Relaxed structures: Ga2SeTe2

Biaxial strain was applied to Ga2SeTe2 in the (001) plane. Positive strain is tensile. Indices refer to the conventional cell of the ordered crystal (Imm2). The atoms and the rest of the lattice relaxed, so that the only stress is the imposed one.

Ga2SeTe2 (Imm2), relaxed in LDA (GPAW):
{"group": "Imm2", "cell": {"a": 4.066, "b": 11.954, "c": 5.693}, "sites": [["Ga", "4d", 0, 0.1545, 0.0004], ["Se", "2a", 0, 0, 0.2575], ["Te", "4d", 0, 0.3506, 0.2047]]}

Ga2SeTe2 (Imm2), +1% biaxial strain in the (001) plane, relaxed in r2SCAN (our DFT code):
{"group": "Imm2", "cell": {"a": 4.188, "b": 12.34, "c": 5.919}, "sites": [["Ga", "4d", 0, 0.1545, 0.9995], ["Se", "2a", 0, 0, 0.2345], ["Te", "4d", 0, 0.3427, 0.2171]]}

Ga2SeTe2 (Imm2), +1% biaxial strain in the (001) plane, relaxed in PBEsol (our DFT code):
{"group": "Imm2", "cell": {"a": 4.151, "b": 12.197, "c": 5.761}, "sites": [["Ga", "4d", 0, 0.1541, 0.0006], ["Se", "2a", 0, 0, 0.25], ["Te", "4d", 0, 0.3476, 0.2082]]}

Ga2SeTe2 (Imm2), +1% biaxial strain in the (001) plane, relaxed in LDA (GPAW):
{"group": "Imm2", "cell": {"a": 4.107, "b": 12.073, "c": 5.636}, "sites": [["Ga", "4d", 0, 0.1543, 0.0006], ["Se", "2a", 0, 0, 0.258], ["Te", "4d", 0, 0.3495, 0.2042]]}

Ga2SeTe2 (Imm2), +2% biaxial strain in the (001) plane, relaxed in r2SCAN (our DFT code):
{"group": "Imm2", "cell": {"a": 4.23, "b": 12.462, "c": 5.866}, "sites": [["Ga", "4d", 0, 0.1542, 0.9996], ["Se", "2a", 0, 0, 0.2345], ["Te", "4d", 0, 0.3415, 0.217]]}

Ga2SeTe2 (Imm2), +2% biaxial strain in the (001) plane, relaxed in PBEsol (our DFT code):
{"group": "Imm2", "cell": {"a": 4.192, "b": 12.318, "c": 5.704}, "sites": [["Ga", "4d", 0, 0.1537, 0.9993], ["Se", "2a", 0, 0, 0.7496], ["Te", "4d", 0, 0.3464, 0.7921]]}

Ga2SeTe2 (Imm2), +2% biaxial strain in the (001) plane, relaxed in LDA (GPAW):
{"group": "Imm2", "cell": {"a": 4.147, "b": 12.193, "c": 5.576}, "sites": [["Ga", "4d", 0, 0.1539, 0.9993], ["Se", "2a", 0, 0, 0.7413], ["Te", "4d", 0, 0.3484, 0.7962]]}

Ga2SeTe2 (Imm2), +3% biaxial strain in the (001) plane, relaxed in r2SCAN (our DFT code):
{"group": "Imm2", "cell": {"a": 4.271, "b": 12.584, "c": 5.812}, "sites": [["Ga", "4d", 0, 0.1538, 0.0003], ["Se", "2a", 0, 0, 0.7655], ["Te", "4d", 0, 0.3403, 0.7832]]}

Ga2SeTe2 (Imm2), +3% biaxial strain in the (001) plane, relaxed in PBEsol (our DFT code):
{"group": "Imm2", "cell": {"a": 4.233, "b": 12.439, "c": 5.646}, "sites": [["Ga", "4d", 0, 0.1533, 0.0008], ["Se", "2a", 0, 0, 0.251], ["Te", "4d", 0, 0.3452, 0.2075]]}

Ga2SeTe2 (Imm2), +3% biaxial strain in the (001) plane, relaxed in LDA (GPAW):
{"group": "Imm2", "cell": {"a": 4.188, "b": 12.312, "c": 5.513}, "sites": [["Ga", "4d", 0, 0.1536, 0.0009], ["Se", "2a", 0, 0, 0.2595], ["Te", "4d", 0, 0.3472, 0.2032]]}

Ga2SeTe2 (Imm2), +3% biaxial strain in the (001) plane, other dimensions held, relaxed in r2SCAN (our DFT code):
{"group": "Imm2", "cell": {"a": 4.271, "b": 12.584, "c": 5.971}, "sites": [["Ga", "4d", 0, 0.1546, 0.9989], ["Se", "2a", 0, 0, 0.2255], ["Te", "4d", 0, 0.3388, 0.2221]]}

Ga2SeTe2 (Imm2), +3% biaxial strain in the (001) plane, other dimensions held, relaxed in PBEsol (our DFT code):
{"group": "Imm2", "cell": {"a": 4.233, "b": 12.439, "c": 5.814}, "sites": [["Ga", "4d", 0, 0.1541, 0], ["Se", "2a", 0, 0, 0.7593], ["Te", "4d", 0, 0.3436, 0.7865]]}

Ga2SeTe2 (Imm2), +3% biaxial strain in the (001) plane, other dimensions held, relaxed in LDA (GPAW):
{"group": "Imm2", "cell": {"a": 4.188, "b": 12.312, "c": 5.693}, "sites": [["Ga", "4d", 0, 0.1543, 0.9999], ["Se", "2a", 0, 0, 0.2487], ["Te", "4d", 0, 0.3456, 0.2095]]}
